Relaxed point defects in Tl3NbS4 (Fdd2)

Each is one defect in a periodic cell, named by the atoms that it adds and removes. Nearby atoms may have rearranged, and its site needn't be the most stable one. Unless it was free, the lattice is the bulk crystal's, which may come from another functional.

Tl in place of one S atom (Nb16S63Tl49, charge -2, atomic moments summing to 0.5 μB), relaxed in r2SCAN+rVV10:
128
Lattice="14.3222 0 -4.1861 0 -15.3318 4.1861 0 0 -16.7444" pbc="T T T"
S 12.527 -1.331 -18.773
S 11.959 -6.975 -17.874
S 12.832 -12.334 -17.053
Tl 11.428 -3.851 -17
S 8.968 -8.958 -16.741
S 9.421 -1.071 -16.745
Tl 7.59 -3.759 -16.398
Nb 10.691 -7.592 -16.091
S 4.783 -0.735 -15.816
S 4.572 -9.569 -15.129
Tl 10.189 -11.42 -14.994
S 9.813 -5.737 -15.039
Tl 4.217 -3.909 -14.911
S 2.254 -6.63 -14.684
S 12.62 -1.957 -14.717
S 12.047 -8.742 -14.64
Tl 7.144 -7.623 -14.58
Tl 13.952 -11.431 -14.312
Tl 0.491 -3.904 -14.284
Nb 10.817 -15.261 -13.977
Nb 3.523 -0.092 -14.034
Nb 13.835 -3.647 -13.787
S 7.137 -13.002 -13.33
S 7.103 -2.459 -13.31
S 2.631 -1.926 -12.967
S 11.729 -13.414 -12.944
S 8.801 -9.701 -12.779
Tl 4.019 -12.825 -12.728
Tl 10.288 -2.584 -12.664
S 5.411 -5.687 -12.581
Tl 0.011 -0.005 -12.486
Tl 0.134 -8.006 -12.385
S 1.786 -10.78 -12.252
Tl 3.872 -8.566 -12.321
Tl 10.558 -6.827 -12.296
S 12.525 -4.551 -12.145
Nb 7.627 -11.401 -11.81
Nb 6.654 -3.983 -11.703
S 14.3 -10.093 -11.3
S 0.031 -5.169 -11.203
S 5.673 -10.707 -10.793
S 8.622 -4.713 -10.752
Tl 11.175 -10.197 -10.649
Tl 7.176 -7.663 -10.609
S 12.34 -1.246 -10.555
S 1.808 -14.048 -10.502
Tl 7.274 -14.986 -10.423
Tl 3.115 -5.126 -10.398
Tl 6.988 -0.329 -10.424
Tl 10.996 -14.471 -10.177
S 8.969 -12.242 -10.164
Tl 3.281 -0.865 -10.213
S 5.39 -3.049 -10.038
S 2.374 -8.413 -9.61
S 11.944 -6.971 -9.475
S 12.802 -12.309 -8.689
Tl 2.968 -11.5 -8.714
Tl 11.415 -3.8 -8.696
S 1.426 -2.852 -8.601
Tl 14.28 -15.3 -8.44
S 4.862 -14.254 -8.404
S 8.965 -8.982 -8.421
S 5.525 -6.392 -8.445
S 9.36 -0.96 -8.386
Tl 14.286 -0.06 -8.406
Tl 0.116 -7.217 -8.19
Tl 6.784 -11.634 -8.037
Nb 3.837 -7.889 -7.912
Tl 7.556 -3.739 -7.943
Nb 10.635 -7.57 -7.718
S 4.77 -0.573 -7.47
S 9.438 -14.512 -7.448
S 14.187 -5.254 -6.971
S 4.661 -9.751 -6.769
Tl 4.266 -4.042 -6.796
S 9.756 -5.711 -6.684
Tl 10.063 -11.322 -6.537
S 1.634 -13.347 -6.392
S 12.579 -1.984 -6.332
S 11.923 -8.734 -6.221
Tl 7.152 -7.717 -6.212
Tl 13.883 -11.365 -5.976
Tl 2.341 -6.489 -5.98
Tl 0.458 -3.893 -5.756
Nb 10.701 -15.146 -5.665
Nb 3.508 -0.027 -5.652
Nb 0.444 -11.615 -5.505
Nb 13.819 -3.665 -5.409
S 7.174 -12.877 -4.925
S 7.221 -2.381 -4.869
S 11.688 -13.333 -4.633
S 2.603 -1.872 -4.63
Tl 4.05 -12.703 -4.387
S 5.555 -5.677 -4.375
S 8.779 -9.603 -4.178
Tl 3.933 -8.621 -4.176
Tl 14.237 -7.311 -4.208
Tl 10.287 -2.579 -4.21
Tl 0.182 -8.028 -4.103
Tl 10.491 -6.79 -3.961
S 1.766 -10.706 -3.868
S 12.582 -4.571 -3.711
Nb 6.708 -3.995 -3.357
Nb 7.638 -11.378 -3.295
Tl 3.012 -5.213 -2.532
S 5.691 -10.748 -2.262
S 8.638 -4.757 -2.334
Tl 11.2 -10.214 -2.237
Tl 7.016 -7.708 -2.181
S 1.793 -13.959 -2.083
Tl 7.07 -0.437 -2.134
Tl 7.256 -14.935 -2.042
Tl 11.009 -14.462 -1.905
Tl 3.343 -0.897 -1.895
S 8.988 -12.248 -1.66
S 5.371 -3.155 -1.71
S 2.457 -8.307 -1.244
Tl 2.956 -11.527 -0.333
S 1.462 -2.908 -0.281
Tl 14.275 -15.329 -0.091
S 4.856 -14.236 0.015
S 5.356 -6.286 0.044
Tl 6.803 -11.6 0.429
Nb 3.655 -7.714 0.6
S 9.611 -14.644 0.942
S 0.008 -10.124 1.253
S 1.604 -13.425 1.958
Nb 0.461 -11.663 2.849
